Relaxed structures: Pnma Cr3C2(001) on Fm-3m La(110)

4 cells of Cr3C2(001) on 3 of La(110), with [100] along [001]; the film is strained by −0.1% and −3.3% in the plane and +1.7% along its normal. The learned potential PET-MAD placed the film on the substrate, for up to three pairs of terminations. DFT then relaxed up to 6 Å on each side of the interface, with the rest of the substrate held and the rest of the film rigid, and the same atoms of each slab alone.

The interface (32 C, 48 Cr and 21 La atoms), relaxed in r2SCAN+rVV10:
101
Lattice="0 5.2547 0 -11.1469 0 0 0 0 35.84" pbc="T T F"
La -7.438 5.223 6.906
La -3.722 5.223 6.906
La -0.006 5.223 6.906
La -9.303 2.608 8.531
La -5.588 2.608 8.531
La -1.872 2.608 8.531
La -11.145 0.001 10.391
La -7.429 0.001 10.391
La -3.714 0.001 10.391
La -9.289 2.627 12.254
La -5.573 2.627 12.254
La -1.858 2.627 12.254
La -3.851 0.017 14.013
La -7.501 5.193 14.022
La -0.043 5.243 14.076
La -5.732 2.638 16.221
La -2.217 2.581 16.195
La -9.628 2.656 16.299
La -7.823 0.035 17.378
La -0.521 0.015 17.541
La -4.13 5.197 17.618
Cr -3.916 3.15 19.395
Cr -1.144 3.198 19.383
Cr -9.496 3.334 19.398
Cr -6.702 3.27 19.37
Cr -5.358 1.332 19.67
Cr -2.512 1.344 19.655
Cr -10.845 1.357 19.72
Cr -8.128 1.38 19.717
C -2.529 4.549 19.759
C -10.897 4.549 19.917
C -5.31 4.515 19.878
C -8.098 4.592 19.89
C -9.491 1.91 21.03
C -6.716 1.892 21.007
C -3.925 1.858 20.993
C -1.134 1.879 21.004
Cr -3.913 5.161 21.128
Cr -9.494 5.192 21.217
Cr -6.705 5.181 21.186
Cr -1.154 5.173 21.151
Cr -10.897 3.212 21.607
Cr -8.1 3.217 21.608
Cr -5.318 3.195 21.593
Cr -2.533 3.194 21.588
C -10.901 0.029 22.723
C -8.1 0.035 22.734
C -5.308 0.018 22.702
C -2.537 0.009 22.689
Cr -3.924 1.541 23.018
Cr -1.143 1.546 23.027
Cr -9.501 1.561 23.045
Cr -6.706 1.555 23.034
Cr -9.502 4.183 23.597
Cr -6.701 4.18 23.59
Cr -3.923 4.176 23.584
Cr -1.148 4.177 23.586
C -5.313 2.645 23.901
C -2.535 2.64 23.902
C -10.898 2.654 23.902
C -8.102 2.656 23.902
Cr -10.893 0.554 25.029
Cr -8.106 0.554 25.029
Cr -5.319 0.554 25.029
Cr -2.533 0.554 25.029
Cr -9.499 2.53 25.423
Cr -6.713 2.53 25.423
Cr -3.926 2.53 25.423
Cr -1.139 2.53 25.423
C -9.499 4.512 25.63
C -6.712 4.512 25.63
C -3.925 4.512 25.63
C -1.139 4.512 25.63
C -10.891 2.004 26.791
C -8.105 2.004 26.791
C -5.318 2.004 26.791
C -2.531 2.004 26.791
Cr -10.893 3.967 26.994
Cr -8.107 3.967 26.994
Cr -5.32 3.967 26.994
Cr -2.533 3.967 26.994
Cr -9.498 0.669 27.295
Cr -6.712 0.669 27.295
Cr -3.925 0.669 27.295
Cr -1.138 0.669 27.295
C -9.5 3.736 28.546
C -6.713 3.736 28.546
C -3.927 3.736 28.546
C -1.14 3.736 28.546
Cr -10.893 2.269 28.804
Cr -8.107 2.269 28.804
Cr -5.32 2.269 28.804
Cr -2.533 2.269 28.804
Cr -10.894 4.978 29.235
Cr -8.107 4.978 29.235
Cr -5.321 4.978 29.235
Cr -2.534 4.978 29.235
C -9.501 1.062 29.377
C -6.715 1.062 29.377
C -3.928 1.062 29.377
C -1.141 1.062 29.377

The strained slab of Pnma Cr3C2(001) alone (32 C and 48 Cr atoms), relaxed in r2SCAN+rVV10:
80
Lattice="0 5.2547 0 -11.1469 0 0 0 0 23.04" pbc="T T F"
Cr -10.058 3.263 6.576
Cr -7.271 3.263 6.576
Cr -4.484 3.263 6.576
Cr -1.698 3.263 6.576
Cr -8.665 1.29 6.792
Cr -5.878 1.29 6.792
Cr -3.091 1.29 6.792
Cr -0.304 1.29 6.792
C -8.665 4.558 7.005
C -5.878 4.558 7.005
C -3.091 4.558 7.005
C -0.305 4.558 7.005
C -10.058 1.84 8.069
C -7.271 1.84 8.069
C -4.485 1.84 8.069
C -1.698 1.84 8.069
Cr -10.058 5.149 8.338
Cr -7.271 5.148 8.338
Cr -4.485 5.149 8.338
Cr -1.698 5.149 8.338
Cr -8.665 3.161 8.671
Cr -5.878 3.161 8.671
Cr -3.091 3.161 8.671
Cr -0.305 3.161 8.671
C -8.665 0.032 9.844
C -5.878 0.032 9.844
C -3.091 0.032 9.844
C -0.305 0.032 9.844
Cr -10.058 1.57 10.139
Cr -7.271 1.57 10.139
Cr -4.485 1.57 10.139
Cr -1.698 1.57 10.139
Cr -10.058 4.185 10.716
Cr -7.271 4.185 10.716
Cr -4.485 4.185 10.716
Cr -1.698 4.185 10.716
C -8.665 2.657 11.017
C -5.878 2.657 11.017
C -3.091 2.657 11.017
C -0.305 2.657 11.017
Cr -8.665 0.544 12.144
Cr -5.878 0.544 12.144
Cr -3.091 0.544 12.144
Cr -0.305 0.544 12.144
Cr -10.058 2.52 12.537
Cr -7.272 2.52 12.537
Cr -4.485 2.52 12.537
Cr -1.698 2.52 12.537
C -10.058 4.502 12.744
C -7.271 4.502 12.744
C -4.484 4.502 12.744
C -1.698 4.502 12.744
C -8.663 1.994 13.906
C -5.877 1.994 13.906
C -3.09 1.994 13.906
C -0.303 1.994 13.906
Cr -8.666 3.957 14.108
Cr -5.879 3.957 14.108
Cr -3.092 3.957 14.108
Cr -0.305 3.957 14.108
Cr -10.057 0.659 14.41
Cr -7.271 0.659 14.41
Cr -4.484 0.659 14.41
Cr -1.697 0.659 14.41
C -10.059 3.726 15.661
C -7.272 3.726 15.661
C -4.485 3.726 15.661
C -1.699 3.726 15.661
Cr -8.666 2.259 15.918
Cr -5.879 2.259 15.918
Cr -3.092 2.259 15.918
Cr -0.305 2.259 15.918
Cr -8.666 4.968 16.35
Cr -5.879 4.968 16.35
Cr -3.093 4.968 16.35
Cr -0.306 4.968 16.35
C -10.06 1.052 16.491
C -7.273 1.052 16.491
C -4.487 1.052 16.491
C -1.7 1.052 16.491

The interface (32 C, 48 Cr and 21 La atoms), relaxed in r2SCAN+rVV10:
101
Lattice="0 5.2547 0 -11.1469 0 0 0 0 35.84" pbc="T T F"
La -7.438 5.223 6.969
La -3.722 5.223 6.969
La -0.006 5.223 6.969
La -9.303 2.608 8.594
La -5.588 2.608 8.594
La -1.872 2.608 8.594
La -11.145 0.001 10.454
La -7.429 0.001 10.454
La -3.714 0.001 10.454
La -9.289 2.627 12.318
La -5.573 2.627 12.318
La -1.858 2.627 12.318
La -11.104 0.013 13.927
La -3.623 5.213 13.909
La -7.422 5.192 13.967
La -2.863 2.558 16.143
La -10.226 2.516 16.185
La -6.423 2.422 16.334
La -4.917 5.047 17.072
La -8.379 5.144 17.184
La -1.414 5.249 17.171
C -4.937 1.986 18.908
C -10.515 1.94 18.956
C -7.739 1.982 19.009
C -2.129 1.966 18.999
Cr -9.13 3.318 19.118
Cr -0.749 3.291 19.107
Cr -3.529 3.352 19.111
Cr -6.351 3.374 19.166
Cr -6.337 0.822 19.588
Cr -3.528 0.814 19.599
Cr -9.153 0.792 19.681
Cr -0.719 0.774 19.699
C -7.737 4.577 19.919
C -4.929 4.577 19.895
C -2.141 4.557 19.914
C -10.516 4.516 19.973
Cr -10.508 2.422 21.14
Cr -7.716 2.397 21.127
Cr -4.938 2.404 21.108
Cr -2.153 2.396 21.117
Cr -6.324 4.371 21.426
Cr -3.547 4.364 21.418
Cr -0.766 4.343 21.456
Cr -9.109 4.351 21.453
C -3.547 1.089 21.647
C -9.116 1.094 21.681
C -6.325 1.094 21.654
C -0.756 1.093 21.686
C -10.511 3.803 22.815
C -7.715 3.803 22.798
C -4.935 3.805 22.784
C -2.159 3.802 22.801
Cr -10.508 0.532 23.012
Cr -7.715 0.532 23.007
Cr -4.935 0.531 22.996
Cr -2.161 0.531 23.005
Cr -9.115 2.497 23.396
Cr -6.323 2.502 23.381
Cr -3.547 2.5 23.381
Cr -0.761 2.495 23.393
C -9.117 0.381 24.528
C -6.33 0.381 24.528
C -3.543 0.381 24.528
C -0.757 0.381 24.528
Cr -10.51 4.107 24.822
Cr -7.723 4.107 24.822
Cr -4.937 4.107 24.822
Cr -2.15 4.107 24.822
Cr -10.51 1.483 25.402
Cr -7.723 1.483 25.402
Cr -4.936 1.483 25.402
Cr -2.15 1.483 25.402
C -9.117 3.01 25.692
C -6.33 3.01 25.692
C -3.543 3.01 25.692
C -0.757 3.01 25.692
Cr -9.117 5.11 26.854
Cr -6.33 5.11 26.854
Cr -3.543 5.11 26.854
Cr -0.757 5.11 26.854
Cr -10.512 3.128 27.233
Cr -7.725 3.128 27.233
Cr -4.939 3.128 27.233
Cr -2.152 3.128 27.233
C -10.512 1.18 27.475
C -7.726 1.18 27.475
C -4.939 1.18 27.475
C -2.152 1.18 27.475
C -9.117 3.731 28.511
C -6.33 3.731 28.511
C -3.544 3.731 28.511
C -0.757 3.731 28.511
Cr -9.121 1.722 28.771
Cr -6.334 1.722 28.771
Cr -3.547 1.722 28.771
Cr -0.76 1.722 28.771
Cr -10.51 5.012 28.985
Cr -7.723 5.012 28.985
Cr -4.936 5.012 28.985
Cr -2.149 5.012 28.985

The strained slab of Pnma Cr3C2(001) alone (32 C and 48 Cr atoms), relaxed in r2SCAN+rVV10:
80
Lattice="0 5.2547 0 -11.1469 0 0 0 0 23.04" pbc="T T F"
C -10.512 2.015 6.579
C -7.725 2.015 6.579
C -4.938 2.015 6.579
C -2.152 2.015 6.579
Cr -9.118 3.337 6.734
Cr -6.332 3.337 6.734
Cr -3.545 3.337 6.734
Cr -0.758 3.337 6.734
Cr -9.118 0.805 7.12
Cr -6.332 0.805 7.12
Cr -3.545 0.805 7.12
Cr -0.758 0.805 7.12
C -10.512 4.606 7.388
C -7.725 4.606 7.389
C -4.938 4.606 7.388
C -2.152 4.606 7.389
Cr -10.512 2.372 8.665
Cr -7.725 2.372 8.665
Cr -4.938 2.372 8.665
Cr -2.151 2.372 8.665
Cr -9.118 4.337 8.938
Cr -6.332 4.337 8.938
Cr -3.545 4.337 8.938
Cr -0.758 4.337 8.938
C -9.118 1.055 9.16
C -6.332 1.055 9.16
C -3.545 1.055 9.16
C -0.758 1.055 9.16
C -10.512 3.793 10.3
C -7.725 3.793 10.3
C -4.938 3.793 10.3
C -2.152 3.793 10.3
Cr -10.512 0.521 10.507
Cr -7.725 0.521 10.507
Cr -4.938 0.521 10.507
Cr -2.151 0.521 10.507
Cr -9.118 2.489 10.912
Cr -6.332 2.489 10.912
Cr -3.545 2.489 10.912
Cr -0.758 2.489 10.912
C -9.118 0.384 12.035
C -6.332 0.384 12.035
C -3.545 0.384 12.035
C -0.758 0.384 12.035
Cr -10.512 4.111 12.329
Cr -7.725 4.111 12.329
Cr -4.938 4.111 12.329
Cr -2.152 4.111 12.329
Cr -10.511 1.487 12.909
Cr -7.725 1.487 12.909
Cr -4.938 1.487 12.909
Cr -2.151 1.487 12.909
C -9.118 3.014 13.199
C -6.332 3.014 13.199
C -3.545 3.014 13.199
C -0.758 3.014 13.199
Cr -9.118 5.114 14.361
Cr -6.332 5.114 14.361
Cr -3.545 5.114 14.361
Cr -0.758 5.114 14.361
Cr -10.514 3.132 14.74
Cr -7.727 3.132 14.74
Cr -4.94 3.132 14.74
Cr -2.154 3.132 14.74
C -10.514 1.184 14.982
C -7.727 1.184 14.982
C -4.941 1.184 14.982
C -2.154 1.184 14.982
C -9.119 3.735 16.018
C -6.332 3.735 16.018
C -3.545 3.735 16.018
C -0.759 3.735 16.018
Cr -9.122 1.726 16.278
Cr -6.336 1.726 16.278
Cr -3.549 1.726 16.278
Cr -0.762 1.726 16.278
Cr -10.511 5.016 16.491
Cr -7.724 5.016 16.491
Cr -4.938 5.016 16.491
Cr -2.151 5.016 16.491
